Relaxed structures: Pmn21 Cu2MgSiS4(110) on F-43m TbNiSb(100)

2 cells of Cu2MgSiS4(110) on 6 of TbNiSb(100), with [001] along [001]; the film is strained by +2.6% and −3.9% in the plane and +0.9% along its normal. The learned potential PET-MAD placed the film on the substrate, for up to three pairs of terminations. DFT then relaxed up to 6 Å on each side of the interface, with the rest of the substrate held and the rest of the film rigid, and the same atoms of each slab alone.

The interface (32 Cu, 16 Mg, 42 Ni, 64 S, 42 Sb, 16 Si and 42 Tb atoms), relaxed in r2SCAN+rVV10:
254
Lattice="4.466 4.466 0 -13.398 13.398 0 0 0 56" pbc="T T F"
Ni -2.232 4.469 7.493
Ni -6.698 8.935 7.493
Ni -11.164 13.401 7.493
Sb -2.236 2.243 8.626
Sb -6.702 6.709 8.626
Sb -2.235 6.692 8.624
Sb -11.168 11.175 8.626
Sb -6.701 11.158 8.624
Sb -11.167 15.624 8.624
Tb 0.083 4.469 8.673
Tb 4.379 4.469 8.673
Tb -4.383 8.935 8.673
Tb -0.087 8.935 8.673
Tb -8.849 13.401 8.673
Tb -4.553 13.401 8.673
Ni 0 2.236 10.242
Ni -4.466 6.702 10.242
Ni 0 6.702 10.242
Ni -8.932 11.168 10.242
Ni -4.466 11.168 10.242
Ni -8.932 15.634 10.242
Tb -2.235 2.24 11.803
Sb 0.006 4.465 11.806
Sb 4.456 4.467 11.806
Tb -6.701 6.706 11.803
Tb -2.233 6.692 11.802
Sb -4.46 8.931 11.806
Sb -0.01 8.933 11.806
Tb -11.167 11.172 11.803
Tb -6.699 11.158 11.802
Sb -8.926 13.397 11.806
Sb -4.476 13.399 11.806
Tb -11.165 15.624 11.802
Ni -2.233 4.466 13.369
Ni 2.233 4.466 13.369
Ni -6.699 8.932 13.369
Ni -2.233 8.932 13.369
Ni -11.165 13.398 13.369
Ni -6.699 13.398 13.369
Tb 0 0 14.948
Sb -2.233 2.233 14.948
Sb 2.233 2.233 14.948
Tb -4.466 4.466 14.948
Tb 0 4.466 14.948
Sb -6.699 6.699 14.948
Sb -2.233 6.699 14.948
Tb -8.932 8.932 14.948
Tb -4.466 8.932 14.948
Sb -11.165 11.165 14.948
Sb -6.699 11.165 14.948
Tb -8.932 13.398 14.948
Ni 0 2.233 16.527
Ni -4.466 6.699 16.527
Ni 0 6.699 16.527
Ni -8.932 11.165 16.527
Ni -4.466 11.165 16.527
Ni -8.932 15.631 16.527
Sb 0 0 18.106
Tb -2.233 2.233 18.106
Tb 2.233 2.233 18.106
Sb -4.466 4.466 18.106
Sb 0 4.466 18.106
Tb -6.699 6.699 18.106
Tb -2.233 6.699 18.106
Sb -8.932 8.932 18.106
Sb -4.466 8.932 18.106
Tb -11.165 11.165 18.106
Tb -6.699 11.165 18.106
Sb -8.932 13.398 18.106
Ni -2.233 4.466 19.685
Ni 2.233 4.466 19.685
Ni -6.699 8.932 19.685
Ni -2.233 8.932 19.685
Ni -11.165 13.398 19.685
Ni -6.699 13.398 19.685
Tb 0 0 21.264
Sb -2.233 2.233 21.264
Sb 2.233 2.233 21.264
Tb -4.466 4.466 21.264
Tb 0 4.466 21.264
Sb -6.699 6.699 21.264
Sb -2.233 6.699 21.264
Tb -8.932 8.932 21.264
Tb -4.466 8.932 21.264
Sb -11.165 11.165 21.264
Sb -6.699 11.165 21.264
Tb -8.932 13.398 21.264
Ni 0 2.233 22.843
Ni -4.466 6.699 22.843
Ni 0 6.699 22.843
Ni -8.932 11.165 22.843
Ni -4.466 11.165 22.843
Ni -8.932 15.631 22.843
Sb 0.036 0.035 24.438
Tb -2.211 2.24 24.417
Tb 2.253 2.295 24.384
Tb -2.264 6.659 24.384
Sb -4.521 8.902 24.439
Sb -0.025 8.882 24.412
Tb -6.73 11.143 24.427
Tb -2.259 11.125 24.376
Tb -11.141 11.18 24.364
Sb -8.915 13.435 24.421
Sb 0.007 4.497 24.492
Sb -4.489 13.361 24.472
Ni -2.342 8.879 25.942
Ni -11.111 13.459 25.94
Ni -2.217 4.421 25.997
Ni 2.259 4.527 26.038
Ni -6.808 8.908 26.018
Ni -6.68 13.395 26.003
Sb -2.349 11.074 27.442
Sb -11.004 11.245 27.393
Sb 2.211 2.341 27.46
Sb -2.459 6.562 27.466
Tb -0.114 8.68 27.538
Sb -2.102 2.316 27.626
Tb -4.583 9.02 27.642
Sb -6.849 11.095 27.584
Tb -8.859 13.553 27.612
Tb -8.868 17.795 27.616
Tb 0.024 4.673 27.796
Tb -4.584 13.235 27.804
Ni -4.676 6.703 28.728
Ni 0.142 2.172 28.936
Ni -8.974 11.185 29.097
Cu -2.271 10.117 29.796
Cu -10.356 15.659 29.934
S -1.021 8.16 30.092
Mg -11.199 11.868 30.131
S -8.309 14.531 30.136
S -12.115 14.106 30.243
Cu -1.74 2.655 30.409
S -4.583 7.884 30.575
Mg -4.05 5.508 30.76
S 1.068 5.527 30.805
S -5.603 12.357 30.818
Cu -8.602 9.459 31.218
S -9.04 11.603 31.32
Si -0.668 6.5 31.436
Si -7.488 13.12 31.449
S -2.019 4.819 31.597
S -2.94 10.469 31.959
S -9.985 16.778 31.992
Si 0.429 0.461 32.194
Si -5.913 7.52 32.214
S -0.334 2.398 32.511
Cu 1.293 4.026 32.569
S -6.808 9.387 32.615
Cu -5.114 10.961 32.569
S -0.614 7.501 33.344
Cu -10.345 11.351 33.263
S -7.42 14.126 33.343
Cu -3.586 4.781 33.351
Mg -2.79 8.62 33.622
S -11.44 13.362 33.632
S -4.56 6.855 33.747
Mg -9.669 15.112 33.74
Mg -1.255 2.294 34.747
S 1.524 4.976 34.702
S -5.135 11.741 34.738
Mg -7.914 9.029 34.76
S -2.196 4.507 35.134
Cu -0.482 6.006 35.075
S -8.895 11.206 35.134
Cu -7.181 12.705 35.075
Cu -5.625 6.69 35.775
Cu -12.324 13.389 35.775
S -2.775 9.543 35.953
S -9.474 16.242 35.953
Si 1.989 3.662 36.314
Si -4.71 10.361 36.314
S 0.505 2.115 36.418
S -6.194 8.814 36.418
S -0.276 7.36 36.926
S -6.975 14.059 36.926
Si -3.191 4.372 37.025
Si -9.89 11.071 37.025
S -4.004 6.313 37.381
S -10.703 13.012 37.381
Cu -2.405 7.939 37.573
Cu -9.104 14.637 37.573
S 2.126 4.658 38.205
S -4.573 11.357 38.205
Cu -0.85 1.929 38.264
Cu -7.549 8.628 38.264
S -1.828 3.946 38.609
S -8.527 10.645 38.609
Mg -0.055 5.669 38.652
Mg -6.754 12.368 38.652
Mg -5.064 6.217 39.589
S -2.329 8.927 39.649
Mg -11.763 12.916 39.589
S -9.028 15.626 39.649
S 0.617 1.694 40.042
Cu 2.33 3.194 39.983
S -6.082 8.393 40.042
Cu -4.369 9.893 39.983
Cu -2.813 3.877 40.684
Cu -9.512 10.576 40.684
S 0.037 6.73 40.862
S -6.662 13.429 40.862
Si -1.897 7.549 41.222
Si -8.596 14.248 41.222
S -3.382 6.002 41.326
S -10.081 12.701 41.326
S 2.536 4.548 41.835
S -4.163 11.247 41.835
Si -0.379 1.56 41.933
Si -7.078 8.259 41.933
S -1.192 3.5 42.289
S -7.891 10.199 42.289
Cu 0.408 5.126 42.481
Cu -6.291 11.825 42.481
S -1.761 8.545 43.113
S -8.46 15.244 43.113
Cu -4.737 5.816 43.173
Cu -11.436 12.515 43.173
S 0.991 1.133 43.505
Mg 2.75 2.827 43.49
S -5.708 7.832 43.505
Mg -3.949 9.526 43.49
Mg -2.299 3.44 44.481
S 0.417 6.154 44.526
Mg -8.998 10.139 44.481
S -6.282 12.854 44.526
S -3.331 5.599 45.03
Cu -1.623 7.141 45.005
S -10.03 12.298 45.03
Cu -8.322 13.84 45.005
Cu 0.141 1.057 45.607
S 2.883 3.978 45.62
Cu -6.558 7.756 45.607
S -3.816 10.677 45.62
Si 0.961 4.752 46.062
Si -5.738 11.451 46.062
S -0.539 3.204 46.172
S -7.238 9.903 46.172
Cu -3.659 8.746 46.715
Cu -10.358 15.445 46.715
S -1.447 8.476 46.892
S -8.146 15.175 46.892
Si -4.358 5.518 46.961
Si -11.057 12.217 46.961
S -5.224 7.373 47.391
S -11.923 14.072 47.391
Cu -2.269 3.144 47.586
Cu -8.968 9.843 47.586
Mg -1.176 6.274 47.775
Mg -7.875 12.973 47.775
S 1.138 5.676 47.964
S -5.561 12.375 47.964
S -3.04 5.005 48.561
S -9.739 11.704 48.561

The strained slab of Pmn21 Cu2MgSiS4(110) alone (32 Cu, 16 Mg, 64 S and 16 Si atoms), relaxed in r2SCAN+rVV10:
128
Lattice="4.466 4.466 0 -13.398 13.398 0 0 0 32" pbc="T T F"
S -1.289 7.681 6.563
S -7.988 14.379 6.563
S -5.103 7.382 7.137
S -11.802 14.081 7.138
Mg -4.474 5.085 7.306
Mg -11.175 11.784 7.308
Cu -3.174 8.457 7.494
Cu -9.873 15.156 7.495
S 1.073 5.506 7.771
S -5.626 12.204 7.771
Si -0.778 6.382 8.183
Si -7.478 13.081 8.183
S -2.307 4.837 8.254
S -9.006 11.536 8.254
Cu -2.029 2.638 8.387
Cu -8.729 9.336 8.387
S -3.103 10.169 8.928
S -9.802 16.868 8.928
Si -6.02 7.207 9.045
Si -12.719 13.907 9.045
S -0.106 2.426 9.488
Cu 1.454 4.108 9.517
S -6.805 9.125 9.487
Cu -5.245 10.806 9.517
Cu -3.628 4.608 10.139
S -0.722 7.402 10.108
Cu -10.328 11.307 10.139
S -7.422 14.101 10.108
S -4.63 6.666 10.586
Mg -2.888 8.427 10.632
S -11.329 13.365 10.586
Mg -9.587 15.126 10.633
Mg -1.244 2.287 11.629
S 1.522 5.003 11.617
Mg -7.943 8.986 11.629
S -5.177 11.701 11.617
Cu -0.506 5.984 11.95
Cu -7.205 12.682 11.95
S -2.22 4.484 12.009
S -8.919 11.183 12.009
Cu -5.649 6.667 12.65
Cu -12.348 13.366 12.65
S -2.8 9.52 12.828
S -9.498 16.219 12.828
Si 1.965 3.639 13.189
Si -4.734 10.338 13.189
S 0.481 2.092 13.293
S -6.218 8.791 13.293
S -0.3 7.337 13.801
S -6.999 14.036 13.801
Si -3.215 4.349 13.9
Si -9.914 11.048 13.9
S -4.029 6.29 14.256
S -10.727 12.989 14.256
Cu -2.429 7.916 14.448
Cu -9.128 14.615 14.448
Cu -0.874 1.906 15.14
S 2.102 4.635 15.08
Cu -7.573 8.605 15.14
S -4.597 11.334 15.08
S -1.852 3.923 15.485
Mg -0.079 5.646 15.527
S -8.551 10.622 15.485
Mg -6.778 12.345 15.527
Mg -5.088 6.195 16.464
S -2.353 8.904 16.524
Mg -11.787 12.894 16.464
S -9.052 15.604 16.524
S 0.593 1.672 16.917
Cu 2.306 3.171 16.858
S -6.106 8.371 16.917
Cu -4.393 9.87 16.858
Cu -2.837 3.854 17.559
Cu -9.536 10.554 17.559
S 0.013 6.708 17.737
S -6.686 13.407 17.737
Si -1.921 7.526 18.098
Si -8.62 14.225 18.098
S -3.406 5.979 18.201
S -10.105 12.678 18.201
S 2.512 4.525 18.71
S -4.187 11.224 18.71
Si -0.403 1.537 18.808
Si -7.102 8.236 18.808
S -1.216 3.478 19.164
S -7.915 10.177 19.164
Cu 0.384 5.103 19.357
Cu -6.315 11.802 19.357
Cu -4.761 5.793 20.048
S -1.785 8.522 19.988
Cu -11.46 12.492 20.048
S -8.484 15.221 19.988
S 0.967 1.11 20.38
Mg 2.726 2.804 20.365
S -5.732 7.809 20.38
Mg -3.973 9.503 20.365
Mg -2.323 3.417 21.356
S 0.392 6.132 21.401
Mg -9.022 10.117 21.356
S -6.307 12.831 21.401
S -3.355 5.576 21.905
Cu -1.647 7.118 21.88
S -10.054 12.275 21.905
Cu -8.346 13.817 21.88
Cu 0.117 1.034 22.482
S 2.859 3.956 22.496
Cu -6.582 7.733 22.482
S -3.84 10.655 22.496
Si 0.937 4.729 22.937
Si -5.762 11.428 22.937
S -0.563 3.182 23.047
S -7.262 9.881 23.047
Cu -3.683 8.723 23.59
Cu -10.382 15.422 23.59
Si -4.382 5.495 23.837
S -1.471 8.453 23.767
Si -11.082 12.194 23.837
S -8.171 15.152 23.767
S -5.248 7.35 24.266
S -11.947 14.049 24.266
Cu -2.293 3.121 24.461
Cu -8.992 9.82 24.461
Mg -1.2 6.251 24.651
Mg -7.899 12.95 24.651
S 1.113 5.653 24.839
S -5.586 12.352 24.839
S -3.064 4.982 25.436
S -9.763 11.681 25.436
